Relaxed structures from a DFT study of interstitial B in HfZrO4 (P21)

They can include metastable forms and reference structures, such as a clean host or a free molecule. Learned potentials proposed many of the starting structures, and made any amorphous part.

A periodic cell (BHf16O64Zr16, charge -1), relaxed in DD-RSH-CAM:
97
Lattice="-0.0046 0 10.5321 10.0993 0 5.2652 -0.0023 10.1551 5.266" pbc="T T T"
O 1.995 0.397 1.946
Zr 1.301 2.384 2.354
Zr 3.874 0.172 2.747
O 2.801 3.515 3.382
O 0.175 1.283 3.844
O 0.188 6.341 3.8
O 5.502 1.183 4.036
O 0.129 3.829 4.109
O 2.86 0.807 4.503
O 8.021 0.672 4.599
O 2.86 5.89 4.556
Hf 3.968 2.499 5.023
Hf 1.185 0.014 5.412
Hf 1.2 5.047 5.426
O 2.153 8.266 5.921
O 2.252 3.284 5.961
O 7.277 3.283 6.011
O 9.924 1.255 6.443
O 4.874 1.258 6.494
O 4.887 6.361 6.471
O 4.946 3.819 6.76
O 2.191 0.725 7.17
O 7.258 0.735 7.2
O 2.192 5.786 7.195
O 7.271 5.838 7.206
Zr 1.207 2.535 7.701
Zr 1.223 7.627 7.715
Zr 6.218 7.648 7.749
Zr 6.234 2.517 7.764
Zr 8.972 0.017 8.05
Zr 8.966 5.044 8.036
Zr 3.863 5.05 8.086
O 2.877 3.238 8.598
O 2.868 8.339 8.614
O 7.915 8.359 8.615
O 7.86 3.321 8.669
O 0.205 1.275 9.08
O 5.192 1.286 9.09
O 5.235 6.34 9.097
O 0.159 6.362 9.078
O 0.151 3.832 9.295
O 0.179 8.9 9.321
O 5.219 8.88 9.324
O 5.156 3.823 9.477
O 7.908 0.788 9.792
O 2.837 5.827 9.803
O 7.916 5.834 9.806
O 2.853 0.672 9.85
Hf 3.866 7.613 10.316
Hf 8.954 7.594 10.342
Hf 3.788 2.466 10.392
Hf 8.903 2.561 10.376
Hf 1.153 5.076 10.669
Hf 6.309 5.097 10.659
Hf 6.285 10.112 10.734
O 2.036 3.257 11.084
O 7.267 8.287 11.242
O 2.226 8.404 11.232
O 7.173 3.326 11.3
O 4.998 1.224 11.671
O 9.942 1.28 11.704
O 4.886 6.277 11.726
O 9.935 6.315 11.697
O 9.885 8.847 11.92
O 9.929 3.791 11.955
O 4.909 8.856 11.963
O 4.465 3.587 12.175
O 2.205 5.868 12.408
O 7.283 0.734 12.452
O 7.237 5.814 12.457
Zr 1.196 7.632 12.972
Zr 6.284 7.626 13
Zr 6.156 2.474 13.085
B 3.65 2.658 13.062
Zr 8.923 0.004 13.329
Zr 8.911 5.05 13.327
Zr 3.882 10.151 13.306
Zr 3.87 5.294 13.39
O 7.891 3.269 13.918
O 2.898 8.332 13.855
O 7.914 8.393 13.896
O 5.254 6.438 14.404
O 5.247 3.909 14.637
O 0.189 8.856 14.552
O 5.239 8.931 14.589
O 7.906 5.841 15.081
Hf 8.927 2.536 15.618
Hf 8.934 7.615 15.617
Hf 3.901 7.667 15.661
Hf 1.137 10.085 15.931
Hf 6.287 10.128 15.941
Hf 6.27 5.084 16.026
O 7.26 8.358 16.517
O 9.935 6.363 16.973
O 9.916 3.805 17.206
O 4.865 8.907 17.209
O 9.942 8.899 17.195

A periodic cell (BHf16O64Zr16, atomic moments summing to 0.7 μB), relaxed in r2SCAN:
97
Lattice="-0.0046 0 10.5321 10.0993 0 5.2652 -0.0023 10.1551 5.266" pbc="T T T"
O 2.181 0.717 1.945
Zr 1.176 2.578 2.476
O 2.911 3.241 3.338
O 5.259 1.263 3.847
O 0.208 1.272 3.863
O 0.197 3.82 4.046
O 0.403 6.291 4.012
O 2.88 0.745 4.564
O 7.917 0.806 4.596
O 2.946 5.755 4.601
Hf 3.921 2.539 5.079
Hf 1.254 0.037 5.397
Hf 1.225 5.046 5.451
O 7.218 3.223 5.923
O 2.22 3.216 5.956
O 2.209 8.339 5.975
O 4.86 1.254 6.454
O 9.908 1.281 6.487
O 4.825 6.345 6.471
O 4.841 3.79 6.636
O 2.146 0.69 7.205
O 7.207 0.685 7.202
O 7.063 5.574 7.205
O 2.159 5.768 7.207
Zr 1.226 2.56 7.726
Zr 6.27 2.564 7.724
Zr 6.231 7.52 7.67
Zr 1.189 7.607 7.759
Zr 8.944 5.252 8.035
Zr 3.906 10.153 8.043
Zr 3.878 0.005 8.063
Zr 3.894 5.083 8.057
O 2.903 3.26 8.619
O 7.946 3.261 8.614
O 2.855 8.364 8.646
O 7.857 8.601 8.625
O 5.24 1.283 9.121
O 0.152 6.354 9.084
O 5.218 6.354 9.138
O 0.246 1.353 9.191
O 0.214 3.846 9.307
O 5.253 3.821 9.319
O 5.231 8.88 9.332
O 0.138 8.897 9.455
O 2.875 0.728 9.839
O 7.9 0.743 9.822
O 2.852 5.857 9.812
O 7.904 5.9 9.811
Hf 8.932 2.552 10.32
Hf 3.899 2.536 10.358
Hf 3.855 7.642 10.37
Hf 9.001 7.599 10.37
Hf 1.205 0.015 10.744
Hf 1.224 5.051 10.666
Hf 6.232 5.095 10.683
Hf 6.235 10.149 10.693
O 2.208 3.26 11.228
O 7.278 3.318 11.222
O 7.292 8.363 11.214
O 2.12 8.385 11.267
O 9.92 1.219 11.733
O 4.868 1.273 11.725
O 9.901 6.336 11.744
O 4.862 6.358 11.716
O 4.878 3.815 11.905
O 9.944 3.784 11.917
O 4.858 8.882 11.915
O 9.959 8.885 11.986
O 7.222 0.748 12.416
O 7.203 5.775 12.448
O 2.194 5.773 12.463
Zr 6.249 2.559 12.973
Zr 6.234 7.626 12.97
Zr 1.161 7.561 13.053
Zr 3.887 5.084 13.329
Zr 8.924 5.063 13.294
Zr 8.917 10.153 13.346
Zr 8.925 0.253 13.408
O 8.001 3.181 13.839
O 7.949 8.29 13.849
O 2.881 8.309 13.887
O 5.264 6.357 14.387
O 5.275 3.795 14.555
O 5.231 8.905 14.558
O 0.182 8.966 14.627
O 7.909 5.737 15.105
Hf 8.863 7.542 15.595
Hf 3.877 7.62 15.612
Hf 8.957 2.604 15.674
Hf 6.192 5.044 15.95
Hf 6.219 10.149 15.945
O 7.125 8.296 16.381
O 10.025 6.307 16.898
O 9.908 3.833 17.189
O 4.852 8.879 17.186
O 9.515 8.681 17.426
B 8.696 7.798 18.329
